Zn2LiGaSe4 (Amm2)

This crystal was modelled from Be2CuGaSe4 (I-42m; itself a constructed crystal) by replacing Be by Zn, then rearranging the Cu and Ga atoms into a pattern of space group Amm2, then replacing Cu by Li. The last r2SCAN run on this cell left a force of 0.08 eV/Å, so it isn't at rest in the electronic state that this run found.

We optimised the atoms and lattice with plane-wave r2SCAN in VASP, keeping the symmetry. We then ran the hybrid HSE06 (VASP) on the result. For comparison we relaxed it with PBEsol (GPAW).

Computing times, on virtual CPUs of a shared Intel Xeon server
Method | k-points | One run
r2SCAN (VASP) | 6×4×4 | not given
PBEsol (GPAW) | 6×4×4 | 96 s on 2 CPUs
SCAN (GPAW) | 6×4×4 | 1.7 min on 6 CPUs
PBE0 (VASP) | 4×2×2 | not given
HSE06 (VASP) | 4×2×2 | not given
One run is the wall time to compute the 8-atom cell from scratch, at fixed geometry with those k-points, plus any analysis of its bands, orbitals and charges, which differs between methods.

Optical values are for the mean permittivity over polarisations, from direct transitions, broadened by 0.1 eV or more, and lack excitons, local fields and phonons. They have a k-mesh of their own (10×8×8), which can leave them a few per cent off. For HSE06 they come from the transitions of r2SCAN, all moved by the difference between the direct gaps, which can jump by a few tenths of an eV where that gap changes its k-point or its bands. The onset of absorption is not the band gap. In tests on known crystals, it was typically 23% too low in PBEsol and 8% too low in r2SCAN, but 9% too high with the hybrid HSE06. In tests on transparent crystals, the index at 589 nm was typically 11% too high in PBEsol and 6% too high in r2SCAN, and 3 or 4% off with the hybrid HSE06.

data_Zn2LiGaSe4
_symmetry_space_group_name_H-M 'Amm2'
_symmetry_Int_Tables_number 38
_cell_length_a 3.993
_cell_length_b 8.092
_cell_length_c 11.35
_cell_angle_alpha 90
_cell_angle_beta 90
_cell_angle_gamma 90
loop_
_atom_site_label
_atom_site_fract_x
_atom_site_fract_y
_atom_site_fract_z
Zn1 0.5 0.2227 0.2504
Li1 0 0 0.005
Ga1 0 0 0.4928
Se1 0 0.2487 0.3773
Se2 0.5 0 0.6277
Se3 0.5 0 0.119

Property | Method and value
Band gap (eV) | r2SCAN gives 0.61, HSE06 gives 1.20, PBEsol gives 0.11
Formation energy (eV/atom) | r2SCAN gives −0.898, PBEsol gives −0.720
Volume per atom (Å³) | r2SCAN gives 22.92, PBEsol gives 22.67
Onset of strong absorption (10 per μm), in eV | r2SCAN gives 2.78, HSE06 gives 3.27, PBEsol gives 2.30
Reflectance at 589 nm (%) | r2SCAN gives 21.8, HSE06 gives 19.5, PBEsol gives 26.8

In r2SCAN the gap is direct; the valence edge is mainly Se p; the conduction edge is mainly Ga s and Se s. PBE0 typically makes a semiconductor's gap 0.5 eV too wide. The hybrid PBE0 in the program VASP disagrees on the band gap, giving 1.87 eV.

At 0 K, the machine-learned potential MACE-MPA-0 finds no imaginary vibration in a supercell of 16 atoms.